Relaxed point defects in Pd9Si2 (Pnma)

Each is one defect in a periodic cell, named by the atoms that it adds and removes. Nearby atoms may have rearranged, and its site needn't be the most stable one. Unless it was free, the lattice is the bulk crystal's, which may come from another functional.

One interstitial C atom (CPd72Si16), relaxed in r2SCAN with the lattice free:
89
Lattice="9.1063 7.4558 0.0398 0.0423 -7.4569 9.4694 18.298 -14.9162 19.0186" pbc="T T T"
Pd 10.046 4.221 3.036
Pd 7.447 3.29 3.581
Pd 3.546 -0.444 3.815
Pd 9.635 1.847 4.385
Pd 12.258 1.845 5.441
Pd 5.57 -4.173 5.635
Pd 1.672 -3.305 5.911
Pd 10.779 -0.459 5.953
Pd 4.1 -1.887 6.268
Si 6.634 -1.901 6.429
Pd 8.17 0.459 6.432
Si 10.123 1.847 6.643
Si 6.04 -5.61 7.414
Pd 3.734 -4.25 7.792
Si 11.236 -1.913 7.808
Pd 12.842 0.485 7.832
Pd 8.726 -1.858 7.928
Pd 6.311 -3.299 8.342
Pd 15.417 -0.466 8.382
Pd 10.209 -4.153 8.602
Pd 10.227 0.47 8.602
Pd 7.894 -5.611 8.883
C 2.743 -5.611 9.008
Pd 13.192 -1.884 9.213
Pd 5.26 -5.61 9.73
Pd 10.549 -1.847 10.134
Pd 8.168 -7.917 10.384
Pd 8.168 -3.305 10.384
Pd 2.971 -6.972 10.646
Pd 12.061 -4.179 10.66
Pd 9.664 -5.611 11.032
Pd 5.547 -7.98 11.178
Si 7.137 -5.61 11.19
Pd 14.656 -3.27 11.226
Si 12.557 -1.909 11.5
Si 7.978 -9.353 12.218
Pd 10.088 -7.985 12.506
Si 11.681 -5.611 12.547
Pd 19.204 -3.267 12.559
Pd 14.178 -5.612 12.713
Pd 7.489 -7.054 13.05
Pd 16.604 -4.188 13.097
Pd 12.681 -7.891 13.357
Pd 12.681 -3.333 13.356
Pd 5.966 -9.348 13.569
Pd 18.785 -5.612 14.009
Pd 8.626 -9.352 14.507
Pd 21.471 -5.613 14.948
Pd 14.73 -11.627 15.131
Pd 14.719 -7.049 15.144
Pd 10.831 -10.775 15.387
Pd 13.249 -9.335 15.778
Pd 8.229 -11.693 15.944
Si 15.783 -9.322 15.939
Pd 17.336 -6.986 15.984
Si 19.445 -5.612 16.286
Si 14.949 -13.069 16.971
Pd 12.842 -11.692 17.264
Si 20.385 -9.312 17.318
Pd 21.949 -6.988 17.304
Pd 17.875 -9.363 17.437
Pd 15.427 -10.764 17.819
Pd 24.534 -7.918 17.858
Pd 19.376 -11.689 18.11
Pd 19.358 -7.069 18.112
Pd 16.945 -13.069 18.343
Pd 22.34 -9.34 18.723
Pd 14.297 -13.068 19.261
Pd 19.699 -9.376 19.644
Pd 17.302 -15.359 19.876
Pd 17.301 -10.779 19.876
Pd 12.103 -14.5 20.131
Pd 21.226 -11.707 20.195
Pd 18.713 -13.069 20.617
Pd 14.698 -15.411 20.695
Si 16.228 -13.068 20.673
Pd 23.803 -10.701 20.727
Si 21.707 -9.315 21.01
Si 17.127 -16.783 21.728
Pd 19.246 -15.414 22.028
Si 20.783 -13.069 22.145
Pd 23.33 -13.07 22.197
Pd 16.646 -14.493 22.566
Pd 21.844 -10.78 22.833
Pd 15.115 -16.787 23.079
Pd 17.775 -16.785 24.016
Pd 23.879 -14.51 24.64
Pd 19.98 -15.363 24.897
Pd 17.36 -19.138 25.411

One interstitial P atom (PPd72Si16), relaxed in r2SCAN with the lattice free:
89
Lattice="9.1092 7.4745 -0.0296 -0.031 -7.4745 9.5091 18.1563 -14.949 18.9589" pbc="T T T"
Pd 9.934 4.152 2.869
Pd 3.523 -0.414 3.785
Pd 9.62 1.872 4.405
Pd 12.252 1.889 5.348
Pd 5.549 -4.169 5.605
Pd 10.75 -0.442 5.868
Pd 4.111 -1.871 6.336
Si 6.609 -1.871 6.387
Pd 8.154 0.483 6.415
Si 10.224 1.812 6.715
Si 5.72 -5.601 7.461
Si 11.147 -1.871 7.75
Pd 12.728 0.506 7.725
Pd 3.629 -4.23 7.794
Pd 8.638 -1.871 7.893
Pd 6.213 -3.298 8.279
Pd 15.33 -0.433 8.253
Pd 10.128 -4.148 8.572
Pd 10.128 0.406 8.572
Pd 7.734 -5.609 8.805
Pd 13.148 -1.871 9.071
Pd 5.095 -5.595 9.766
Pd 10.527 -1.871 10.099
Pd 8.073 -7.916 10.342
Pd 8.072 -3.317 10.318
Pd 11.998 -4.201 10.627
Pd 2.889 -7.016 10.656
Pd 9.555 -5.651 10.977
Pd 14.602 -3.265 11.127
Pd 5.493 -7.952 11.157
Si 7.044 -5.589 11.155
Si 12.649 -1.871 11.325
Si 7.879 -9.345 12.199
Pd 9.978 -7.967 12.507
Si 11.543 -5.657 12.506
Pd 19.088 -3.25 12.477
Pd 14.069 -5.614 12.63
Pd 7.39 -7.034 13.037
Pd 16.466 -7.032 13.047
Pd 16.499 -4.182 13.007
Pd 12.573 -7.892 13.316
Pd 12.602 -3.328 13.265
Pd 5.875 -9.345 13.565
Pd 18.698 -5.614 13.885
Pd 8.518 -9.345 14.496
Pd 21.331 -5.631 14.828
Pd 14.607 -11.659 15.1
Pd 14.607 -7.031 15.1
Pd 10.719 -10.775 15.377
Pd 19.817 -7.92 15.52
Pd 13.128 -9.345 15.758
Pd 8.123 -11.699 15.924
Si 15.702 -9.345 15.903
Pd 17.222 -6.984 15.885
Si 19.302 -5.554 16.194
Si 14.798 -13.09 16.94
Pd 12.697 -11.722 17.234
Pd 21.816 -6.986 17.244
Pd 17.741 -9.345 17.369
Si 20.285 -9.345 17.401
Pd 24.4 -7.919 17.729
Pd 15.299 -10.783 17.763
Pd 19.197 -11.673 18.056
Pd 19.197 -7.018 18.056
Pd 16.812 -13.082 18.284
Pd 22.242 -9.345 18.683
Pd 14.174 -13.096 19.245
Pd 19.528 -9.345 19.63
Pd 17.15 -15.374 19.798
Pd 17.151 -10.775 19.822
Pd 11.968 -14.532 20.13
Pd 21.077 -11.633 20.1
Pd 18.633 -13.04 20.457
Si 16.122 -13.102 20.635
Pd 14.562 -15.449 20.695
Pd 23.672 -10.717 20.666
Si 21.562 -9.345 20.965
Si 16.651 -16.82 21.572
Pd 18.981 -15.369 21.858
Si 20.621 -13.034 21.986
Pd 23.147 -13.077 22.11
Pd 25.544 -11.659 22.527
Pd 21.651 -10.799 22.795
Pd 14.874 -16.82 23.132
P 19.975 -16.82 23.262
Pd 17.554 -16.82 23.864
Pd 23.705 -14.522 24.564
Pd 19.785 -18.246 25.029
Pd 17.191 -19.181 25.394

One interstitial F atom (FPd72Si16), relaxed in r2SCAN with the lattice free:
89
Lattice="9.0953 7.4664 0.0061 0.0063 -7.4664 9.5091 18.2034 -14.9328 19.0304" pbc="T T T"
Pd 9.999 4.237 3.087
Pd 3.538 -0.41 3.863
Pd 9.616 1.869 4.504
Pd 12.285 1.869 5.447
Pd 5.577 -4.17 5.651
Pd 10.752 -0.435 5.955
Pd 4.104 -1.903 6.296
Si 6.603 -1.849 6.465
Pd 8.174 0.499 6.493
Si 10.266 1.869 6.793
Si 5.766 -5.597 7.507
Pd 3.66 -4.221 7.814
Si 11.18 -1.874 7.816
Pd 12.755 0.493 7.82
Pd 8.637 -1.842 7.955
Pd 6.235 -3.288 8.347
Pd 15.331 -0.44 8.353
Pd 10.102 -4.069 8.535
Pd 10.161 0.419 8.629
Pd 7.782 -5.597 8.873
Pd 13.125 -1.887 9.227
Pd 5.125 -5.597 9.8
Pd 10.486 -1.869 10.17
Pd 8.11 -7.889 10.416
Pd 8.11 -3.305 10.416
Pd 2.921 -7.027 10.679
Pd 12.024 -7.098 10.882
Pd 12.024 -4.096 10.882
Pd 9.55 -5.597 11.133
Pd 5.5 -7.957 11.223
Si 7.057 -5.597 11.2
Pd 14.613 -3.228 11.243
Si 12.51 -1.838 11.543
Si 7.923 -9.331 12.263
Pd 10.005 -7.965 12.596
Pd 19.129 -3.235 12.553
Si 11.573 -5.597 12.681
Pd 14.091 -5.597 12.716
Pd 7.438 -7.022 13.092
Pd 16.529 -4.167 13.104
Pd 12.628 -7.925 13.43
Pd 12.628 -3.269 13.43
Pd 5.918 -9.33 13.626
Pd 18.719 -5.597 13.943
Pd 8.55 -9.329 14.567
Pd 21.356 -5.597 14.9
Pd 14.703 -11.624 15.139
Pd 14.679 -7.024 15.166
Pd 10.759 -10.745 15.401
Pd 13.206 -9.291 15.811
Pd 8.163 -11.681 15.97
Si 15.705 -9.345 15.98
Pd 17.258 -6.979 15.976
Si 19.28 -5.597 16.221
Si 14.938 -13.063 16.992
Pd 12.829 -11.611 17.14
Pd 21.924 -7.05 17.146
Si 20.282 -9.32 17.332
Pd 17.739 -9.353 17.47
Pd 15.351 -10.769 17.886
Pd 24.447 -7.891 17.892
Pd 19.262 -11.613 18.144
Pd 19.204 -7.125 18.05
Pd 16.907 -13.063 18.395
F 11.868 -13.063 18.711
Pd 22.227 -9.307 18.742
Pd 14.293 -13.063 19.334
Pd 19.588 -9.325 19.686
Pd 17.214 -15.357 19.935
Pd 17.214 -10.77 19.935
Pd 21.118 -11.633 20.2
Pd 18.705 -13.063 20.572
Si 16.186 -13.063 20.73
Pd 23.697 -10.703 20.744
Pd 14.619 -15.432 20.752
Si 21.612 -9.356 21.058
Si 17.024 -16.796 21.778
Pd 19.135 -15.426 22.062
Si 20.694 -13.063 22.077
Pd 23.214 -13.063 22.217
Pd 16.536 -14.493 22.613
Pd 25.635 -11.638 22.613
Pd 21.741 -10.784 22.894
Pd 15.02 -16.797 23.141
Pd 17.652 -16.798 24.082
Pd 23.804 -14.503 24.655
Pd 19.861 -15.382 24.916
Pd 19.86 -18.225 24.98
Pd 17.282 -19.159 25.517

One interstitial H atom (HPd72Si16), relaxed in r2SCAN with the lattice free:
89
Lattice="9.0865 7.4588 0.0144 0.0151 -7.4588 9.4685 18.2032 -14.9175 18.9658" pbc="T T T"
Pd 10.036 4.22 3.036
Pd 7.452 3.294 3.582
Pd 3.543 -0.43 3.852
Pd 9.65 1.862 4.455
Pd 12.294 1.868 5.396
Pd 5.593 -4.159 5.632
Pd 1.681 -3.29 5.905
Pd 10.775 -0.438 5.917
Pd 4.113 -1.867 6.286
Si 6.629 -1.867 6.441
Pd 8.189 0.486 6.461
Si 10.284 1.863 6.746
Si 5.756 -5.596 7.473
Pd 3.651 -4.223 7.764
Si 11.174 -1.867 7.797
Pd 12.737 0.491 7.775
Pd 8.651 -1.867 7.938
Pd 6.233 -3.298 8.317
Pd 15.31 -0.448 8.305
Pd 10.138 -4.159 8.591
Pd 10.138 0.425 8.591
Pd 7.759 -5.603 8.838
Pd 13.111 -1.867 9.202
Pd 5.113 -5.607 9.764
Pd 10.462 -1.867 10.123
Pd 8.086 -7.892 10.389
Pd 8.094 -3.309 10.369
Pd 2.906 -7.023 10.629
Pd 11.992 -4.17 10.643
Pd 9.571 -5.598 11.036
Pd 5.475 -7.952 11.204
Si 7.049 -5.58 11.168
Pd 14.561 -3.241 11.219
Si 12.455 -1.867 11.492
Si 7.976 -9.326 12.258
Pd 10.051 -7.953 12.511
Si 11.607 -5.591 12.529
Pd 19.137 -3.239 12.526
Pd 14.126 -5.601 12.679
Pd 7.466 -7.018 13.045
Pd 16.553 -4.175 13.059
Pd 12.642 -7.886 13.327
Pd 12.645 -3.304 13.335
Pd 5.947 -9.326 13.574
Pd 18.752 -5.596 13.938
Pd 8.595 -9.326 14.528
Pd 21.396 -5.602 14.879
Pd 14.685 -11.615 15.11
Pd 14.685 -7.036 15.11
Pd 10.79 -10.755 15.386
Pd 19.869 -7.903 15.403
Pd 13.206 -9.326 15.77
Pd 8.204 -11.679 15.93
Si 15.712 -9.326 15.866
Pd 17.285 -6.954 15.924
Si 19.386 -5.597 16.229
Si 14.857 -13.056 16.956
Pd 12.752 -11.684 17.243
Pd 17.781 -9.326 17.344
Si 20.312 -9.326 17.282
Pd 21.839 -6.969 17.261
Pd 15.325 -10.745 17.773
Pd 24.421 -7.895 17.814
Pd 19.24 -11.622 18.073
Pd 19.24 -7.029 18.073
Pd 16.861 -13.049 18.321
Pd 22.237 -9.326 18.686
H 16.685 -9.326 18.791
Pd 14.214 -13.045 19.247
Pd 19.587 -9.326 19.602
Pd 17.196 -15.343 19.852
Pd 17.188 -10.759 19.872
Pd 12.014 -14.478 20.116
Pd 21.1 -11.632 20.13
Pd 18.673 -13.053 20.519
Pd 14.598 -15.409 20.664
Si 16.151 -13.071 20.651
Pd 23.684 -10.701 20.678
Si 21.578 -9.326 20.969
Si 17.052 -16.785 21.687
Pd 19.152 -15.413 21.988
Si 20.708 -13.061 22.012
Pd 23.227 -13.051 22.162
Pd 16.568 -14.486 22.534
Pd 21.744 -10.765 22.81
Pd 15.03 -16.785 23.03
Pd 17.687 -16.785 23.975
Pd 23.796 -14.493 24.598
Pd 17.3 -19.156 25.393

One interstitial O atom (OPd72Si16), relaxed in r2SCAN with the lattice free:
89
Lattice="9.1196 -7.446 -0.0494 0.0392 -7.4614 -9.509 18.1833 14.9506 18.9214" pbc="T T T"
O 7.984 -12.704 -8.459
Si 2.654 -5.583 -6.463
Pd 8.598 -9.315 -4.536
Pd 3.218 -5.583 -4.115
Pd 5.595 -7.024 -3.908
Pd 5.597 -4.147 -3.921
Pd 10.799 -7.889 -3.593
Pd 1.677 -3.278 -3.598
Pd 13.235 -9.304 -3.246
Pd 8.208 -6.983 -3.19
Si 10.218 -5.57 -2.772
Si 5.677 -5.584 -2.082
Pd 3.638 -4.199 -1.76
Pd 12.811 -6.957 -1.735
Si 2.118 -1.876 -1.681
Pd 6.26 -3.275 -1.281
Pd 15.413 -7.874 -1.227
Pd 7.779 -5.62 -0.984
Pd 10.213 -7.024 -0.931
Pd 10.186 -4.122 -0.924
Pd 4.09 -1.896 -0.293
Pd 14.307 -5.569 0.261
Pd 10.552 -1.81 0.586
Pd 8.077 -3.071 0.781
Pd 8.172 -0.36 0.844
Pd 12.141 -4.082 1.095
Pd 3.044 0.386 1.154
Pd 18.748 -5.543 1.441
Pd 9.947 -5.627 1.506
Si 16.259 -5.539 1.606
Pd 14.671 -3.158 1.651
Pd 5.573 -0.546 1.694
Si 12.565 -1.815 1.953
Si 7.855 -1.83 2.702
Pd 9.967 -3.213 2.92
Pd 10.03 -0.469 2.991
Si 11.549 1.893 3.042
Pd 5.058 1.878 3.164
Pd 16.568 -4.105 3.484
Pd 7.441 0.452 3.538
Pd 12.604 -3.288 3.786
Pd 12.598 -0.431 3.847
Pd 14.996 -1.828 4.052
Pd 9.627 1.888 4.406
Pd 17.68 -1.821 4.918
Pd 12.227 1.892 5.433
Pd 14.664 0.447 5.634
Pd 14.66 3.334 5.643
Pd 19.888 -0.398 5.812
Pd 10.762 4.211 5.918
Pd 22.326 -1.823 6.219
Si 15.744 -1.788 6.349
Pd 8.18 3.297 6.319
Pd 17.311 0.55 6.369
Pd 17.314 3.283 6.386
Si 19.404 1.911 6.633
Si 14.837 1.89 7.471
Pd 21.856 0.522 7.646
Pd 12.755 3.273 7.781
Pd 8.689 5.64 7.847
Si 11.212 5.64 7.774
Pd 24.474 -0.407 8.171
Pd 15.354 4.203 8.282
Pd 19.281 0.483 8.504
Pd 19.284 3.341 8.509
Pd 16.889 1.911 8.76
Pd 13.17 5.668 9.17
Pd 23.263 1.902 9.61
Pd 19.646 5.619 10.062
Pd 17.236 4.193 10.309
Pd 17.243 7.021 10.272
Pd 21.13 3.328 10.615
Pd 12.008 7.933 10.669
Pd 23.749 4.186 11.152
Pd 14.661 7.065 11.169
Si 24.861 1.845 11.354
Si 21.676 5.609 11.417
Si 16.946 5.662 12.133
Pd 19.117 4.258 12.448
Pd 19.092 6.983 12.428
Pd 13.942 9.355 12.813
Pd 25.619 3.355 13.102
Pd 16.535 7.92 13.127
Pd 21.681 4.229 13.313
Pd 21.719 7.087 13.253
Pd 24.093 5.634 13.528
Pd 18.779 9.374 13.828
Si 24.844 5.601 15.829
Pd 17.768 13.095 17.346
